Relaxed structures from a DFT study of these cases:
- bulk polar (Pca21) Hf0.5Zr0.5O2; ordered alloy, stress-free
- bulk bcc W; stress-free
- a shorted capacitor of polar (Pca21) Hf0.5Zr0.5O2 (001) between W(110) electrodes; 8 cation planes thick, ordered alloy, bcc W strained to fit the film, abrupt single-domain model

They can include metastable forms, forms that only their symmetry keeps from distorting, and reference structures, such as a clean host or a free molecule. Many lattices were held, and may come from another functional. Learned potentials proposed many of the starting structures, and made any amorphous part.

A periodic stack of film and electrode (3 F, 24 Hf, 96 O, 55 W and 24 Zr atoms), relaxed in r2SCAN+rVV10 with its third lattice vector free:
202
Lattice="5.2453 0 0 0.0046 15.1053 0 1.0592 -2.3767 31.8977" pbc="T T T"
Zr 2.526 7.537 0.016
Hf 5.103 10.021 0.076
O 0.751 6.615 0.585
O 3.383 10.991 0.632
O 3.376 0.934 0.655
O 0.758 1.554 0.751
O 3.436 5.966 0.762
O 0.814 11.622 0.8
O 1.402 8.981 1.106
O 4.013 13.602 1.136
O 4.005 3.523 1.181
O 1.361 4.035 1.181
O 4.035 8.608 1.193
O 1.374 14.096 1.16
Zr 2.774 -0.049 2.468
Hf 0.167 2.607 2.492
Zr 2.793 4.921 2.524
Hf 0.158 7.602 2.459
Zr 2.76 10.014 2.475
Hf 0.165 12.707 2.489
O 1.929 6.664 3.115
O 4.541 10.987 3.146
O 4.553 0.913 3.181
O 1.93 1.647 3.184
O 4.565 5.931 3.2
O 1.916 11.709 3.194
O 3.87 3.563 3.749
O 1.219 3.984 3.747
O 3.837 8.621 3.7
O 1.188 9.006 3.67
O 3.849 13.663 3.708
O 1.214 14.07 3.722
Hf 5.065 -0.083 5.01
Zr 2.442 2.602 5.048
Hf 5.07 4.933 5.036
Zr 2.452 7.626 4.994
Hf 5.068 9.979 4.981
Zr 2.449 12.683 5.02
O 3.29 5.894 5.648
O 3.309 10.948 5.644
O 3.301 0.876 5.674
O 0.668 1.622 5.708
O 0.669 6.66 5.658
O 0.67 11.692 5.68
O 4.021 8.602 6.233
O 1.375 9.02 6.212
O 4.008 3.562 6.287
O 1.363 3.987 6.287
O 4.019 13.645 6.257
O 1.371 14.061 6.259
Zr 2.779 -0.069 7.548
Hf 5.411 7.642 7.513
Zr 2.783 9.987 7.512
Hf 5.412 12.691 7.525
Hf 5.411 2.624 7.565
Zr 2.795 4.953 7.565
O 1.957 6.709 8.122
O 4.562 0.901 8.216
O 1.938 1.663 8.194
O 4.582 5.914 8.174
O 4.56 10.977 8.184
O 1.939 11.728 8.165
O 1.223 9.034 8.742
O 3.879 3.566 8.82
O 1.227 4 8.825
O 3.867 8.611 8.757
O 3.867 13.651 8.789
O 1.219 14.065 8.79
Zr 2.454 7.619 10.034
Hf 5.076 9.978 10.014
Hf 5.061 -0.088 10.061
Zr 2.439 2.627 10.099
Hf 5.054 4.938 10.097
Zr 2.45 12.68 10.052
O 3.256 5.861 10.631
O 0.624 6.72 10.587
O 3.285 0.866 10.71
O 0.657 1.633 10.725
O 3.301 10.943 10.671
O 0.669 11.703 10.707
O 4.011 8.611 11.276
O 1.361 9.04 11.258
O 4.011 13.633 11.329
O 1.369 14.058 11.315
O 3.978 3.548 11.355
O 1.354 3.996 11.369
Hf 5.417 7.623 12.488
Zr 2.787 9.981 12.526
Zr 2.787 -0.077 12.591
Hf 5.401 2.599 12.591
Hf 5.433 12.687 12.559
Zr 2.818 4.951 12.663
O 2.025 6.807 12.938
O 4.711 5.794 12.985
O 4.59 0.831 13.222
O 1.941 1.654 13.218
O 4.596 10.942 13.197
O 1.976 11.737 13.181
O 3.899 8.579 13.801
O 1.258 9.026 13.776
O 3.91 3.449 13.886
O 1.211 3.96 13.901
O 3.898 13.609 13.882
O 1.239 14.052 13.851
Zr 2.452 7.538 14.928
O 3.109 5.664 14.994
Hf 5.073 9.944 15.004
Hf 5.036 -0.101 15.109
Zr 2.359 2.598 15.14
Hf 4.997 4.899 15.068
Zr 2.47 12.677 15.076
O 0.531 6.765 15.359
O 3.317 10.9 15.636
O 3.224 0.811 15.658
O 0.596 1.631 15.718
O 0.702 11.67 15.666
O 1.333 -1.088 16.346
O 1.331 9.002 16.277
O 3.98 8.534 16.387
O 3.822 3.482 16.463
O 1.195 4.032 16.502
O 3.985 13.619 16.545
F 4.541 5.743 17.243
F 2.192 6.682 17.247
Hf 5.514 7.579 17.35
Zr 2.745 9.963 17.464
Hf 5.522 12.612 17.527
Zr 2.652 0.016 17.596
Hf 5.28 2.645 17.687
F 4.886 10.586 17.748
Zr 2.705 4.659 17.804
O 1.903 1.899 18.045
O 2.202 11.811 18.045
O 4.483 0.829 18.096
O 0.971 -0.991 18.836
O 1.455 8.759 18.811
O 4.223 7.67 19.032
W 4.487 0.84 20.134
W 1.754 2.226 20.137
W 2.634 11.754 20.151
W 4.078 3.568 20.285
W 1.183 4.938 20.301
W 3.06 9.102 20.294
W 5.459 10.547 20.333
W 2.204 -0.545 20.422
W 3.54 6.233 20.426
W 5.889 7.604 20.374
W 5.015 13.101 20.362
W 5.497 2.835 22.444
W 3.601 -1.27 22.48
W 5.977 0.134 22.454
W 3.116 1.503 22.456
W 2.608 4.195 22.492
W 5.006 5.584 22.512
W 2.157 6.978 22.508
W 4.541 8.35 22.517
W 1.661 9.735 22.46
W 4.071 11.081 22.467
W 1.227 12.464 22.475
W 2.141 -0.582 24.674
W 4.53 0.791 24.652
W 1.674 2.161 24.662
W 4.055 3.529 24.688
W 1.194 4.892 24.699
W 3.583 6.267 24.705
W 5.97 7.656 24.709
W 3.1 9.029 24.716
W 5.487 10.403 24.707
W 2.627 11.765 24.687
W 5.015 13.141 24.679
W 3.561 -1.292 26.867
W 5.972 0.093 26.858
W 3.098 1.457 26.86
W 5.468 2.844 26.895
W 2.621 4.215 26.914
W 5.008 5.556 26.944
W 2.143 6.928 26.908
W 4.525 8.32 26.909
W 1.676 9.739 26.94
W 4.054 11.084 26.925
W 1.182 12.457 26.926
W 4.957 -1.879 29.019
W 4.486 0.679 28.959
W 1.715 2.19 28.966
W 6.037 7.662 29.03
W 3.196 8.968 28.972
W 2.054 -0.602 29.13
W 4.05 3.44 29.143
W 3.545 6.13 29.133
W 2.601 11.879 29.133
W 1.108 4.752 29.161
W 5.472 10.302 29.185
O 2.434 7.604 30.391
O 5.28 6.339 30.486
O 4.418 11.828 30.488
O 1.75 0.973 30.647
O 4.352 1.857 30.663
O 1.643 11.003 30.735
Hf 6.099 2.529 31.838
Zr 3.486 10.285 31.837
Zr 3.466 0.231 31.853
Hf 6.125 12.669 31.872

A periodic stack of film and electrode (3 F, 24 Hf, 96 O, 55 W and 24 Zr atoms), relaxed in r2SCAN+rVV10 with its third lattice vector free:
202
Lattice="5.2453 0 0 0.0046 15.1053 0 0.6273 1.1755 32.0399" pbc="T T T"
Zr 2.522 12.672 0.006
Hf 5.037 15.028 0.093
O 0.77 6.66 0.525
O 3.425 10.954 0.589
O 3.392 5.998 0.673
O 0.81 11.646 0.703
O 3.377 0.935 0.755
O 0.78 1.56 0.758
O 4.017 3.572 1.119
O 1.364 4.05 1.116
O 4.043 8.6 1.181
O 1.416 8.985 1.162
O 4.023 13.588 1.247
O 1.405 14.051 1.23
Hf 0.205 7.623 2.443
Hf 0.164 2.619 2.459
Zr 2.787 4.935 2.471
Zr 2.806 9.975 2.476
Hf 0.218 12.659 2.509
Zr 2.791 15.038 2.55
O 4.58 5.929 3.13
O 1.942 6.66 3.12
O 4.588 10.951 3.148
O 4.58 0.911 3.197
O 1.927 1.648 3.186
O 1.975 11.695 3.166
O 3.864 3.574 3.701
O 1.224 3.984 3.7
O 3.883 8.595 3.707
O 1.236 9.003 3.706
O 3.891 13.641 3.758
O 1.241 14.04 3.76
Zr 2.461 2.595 5.021
Hf 5.087 4.942 4.989
Zr 2.468 7.63 5.003
Hf 5.094 9.961 5.001
Zr 2.481 12.662 5.043
Hf 5.093 15.006 5.031
O 3.319 5.9 5.631
O 3.314 0.862 5.663
O 0.692 1.616 5.698
O 0.693 6.651 5.668
O 3.332 10.924 5.657
O 0.691 11.679 5.677
O 4.038 3.567 6.243
O 1.387 3.987 6.243
O 4.037 8.587 6.254
O 1.393 9.011 6.251
O 4.039 13.629 6.28
O 1.394 14.042 6.275
Hf 0.183 2.615 7.529
Zr 2.807 4.954 7.529
Hf 0.193 7.646 7.533
Zr 2.816 9.975 7.544
Hf 0.19 12.671 7.543
Zr 2.809 15.017 7.553
O 4.587 0.891 8.197
O 1.959 1.655 8.167
O 4.591 5.927 8.184
O 1.964 6.689 8.166
O 4.592 10.95 8.202
O 1.971 11.716 8.163
O 3.887 3.573 8.774
O 1.243 3.992 8.775
O 3.897 8.594 8.793
O 1.251 9.021 8.797
O 3.893 13.633 8.793
O 1.248 14.05 8.792
Hf 5.092 4.945 10.048
Zr 2.471 2.601 10.051
Zr 2.47 7.639 10.079
Hf 5.09 9.96 10.07
Zr 2.473 12.657 10.069
Hf 5.093 15 10.054
O 3.309 0.854 10.678
O 0.681 1.63 10.691
O 3.31 5.889 10.672
O 0.685 6.671 10.709
O 3.311 10.911 10.688
O 0.678 11.699 10.69
O 4.03 3.563 11.302
O 1.39 3.986 11.297
O 4.031 8.582 11.333
O 1.384 9.023 11.345
O 4.034 13.623 11.311
O 1.386 14.049 11.31
Hf 5.433 2.606 12.545
Zr 2.813 4.955 12.579
Hf 5.452 7.645 12.599
Zr 2.831 9.983 12.613
Hf 5.439 12.662 12.569
Zr 2.818 15.003 12.574
O 2.001 11.756 13.142
O 4.603 0.869 13.191
O 1.964 1.654 13.162
O 4.632 5.878 13.172
O 2.001 6.72 13.175
O 4.64 10.903 13.184
O 3.907 3.537 13.838
O 1.26 3.978 13.817
O 3.903 13.61 13.83
O 1.252 14.061 13.837
O 3.933 8.568 13.873
O 1.285 9.035 13.911
Zr 2.455 2.539 15.063
Hf 5.082 4.898 15.052
Zr 2.474 7.648 15.132
Hf 5.084 9.969 15.122
Zr 2.436 12.7 15.087
Hf 5.066 15.004 15.075
O 3.252 0.787 15.616
O 3.32 5.868 15.592
O 0.671 6.676 15.629
O 3.271 10.913 15.555
O 0.666 11.729 15.601
O 0.643 1.617 15.715
O 1.361 3.878 16.343
O 3.961 3.584 16.414
O 3.966 8.667 16.418
O 4.001 13.591 16.38
O 1.291 14.11 16.404
O 1.328 8.955 16.556
Hf 5.297 7.51 17.535
Hf 5.388 2.638 17.574
Zr 2.719 4.928 17.575
Zr 2.787 10.139 17.561
Hf 5.444 12.688 17.569
Zr 2.851 14.832 17.655
O 4.774 10.809 17.917
O 2.154 12.068 17.868
O 0.79 5.677 17.996
O 3.375 6.806 18.021
O 4.161 1.163 18.076
O 1.517 1.266 18.456
W 0.755 5.374 20.005
W 3.238 6.823 20.031
W 4.929 10.806 19.993
W 2.16 12.295 19.972
W 4.1 1.292 20.122
W 1.362 2.656 20.137
W 3.691 4.02 20.173
W 4.481 13.629 20.159
W 1.567 14.994 20.153
W 5.536 8.158 20.313
W 2.623 9.498 20.298
W 2.648 1.96 22.335
W 5.058 3.354 22.318
W 2.187 4.732 22.304
W 3.59 11.578 22.313
W 0.728 12.916 22.287
W 3.103 14.311 22.301
W 5.511 15.706 22.316
W 4.568 6.074 22.353
W 1.699 7.415 22.366
W 4.072 8.825 22.374
W 1.207 10.241 22.352
W 4.084 1.281 24.519
W 1.23 2.662 24.517
W 3.613 4.037 24.532
W 0.738 5.391 24.538
W 2.634 9.517 24.55
W 5.01 10.883 24.534
W 2.163 12.271 24.522
W 4.561 13.628 24.503
W 1.697 14.999 24.503
W 3.131 6.77 24.564
W 5.514 8.145 24.572
W 2.666 1.966 26.711
W 3.589 11.598 26.735
W 0.717 12.946 26.726
W 3.155 14.322 26.705
W 5.5 15.697 26.717
W 5.03 3.329 26.751
W 2.197 4.743 26.753
W 4.568 6.118 26.781
W 1.685 7.457 26.768
W 4.057 8.805 26.798
W 1.186 10.208 26.772
W 1.724 14.972 28.706
W 1.296 2.65 28.831
W 3.582 4.072 28.817
W 2.562 9.435 28.834
W 4.973 10.881 28.84
W 0.831 5.481 28.88
W 2.149 12.379 28.896
W 4.177 1.205 29.027
W 4.442 13.62 29.027
W 3.157 6.808 29.085
W 5.451 8.126 29.086
O 2.893 2.655 30.208
O 5.729 12.265 30.224
O 5.42 2.112 30.403
O 3.753 5.256 30.63
O 4.909 9.714 30.665
O 4.336 14.951 30.728
F 2.29 10.454 30.808
F 1.1 4.576 30.89
F 1.702 15.069 30.861
Hf 5.62 6.222 31.923
Zr 3.219 8.804 31.92
Zr 3.064 3.773 32.006
Hf 5.765 11.145 32.033
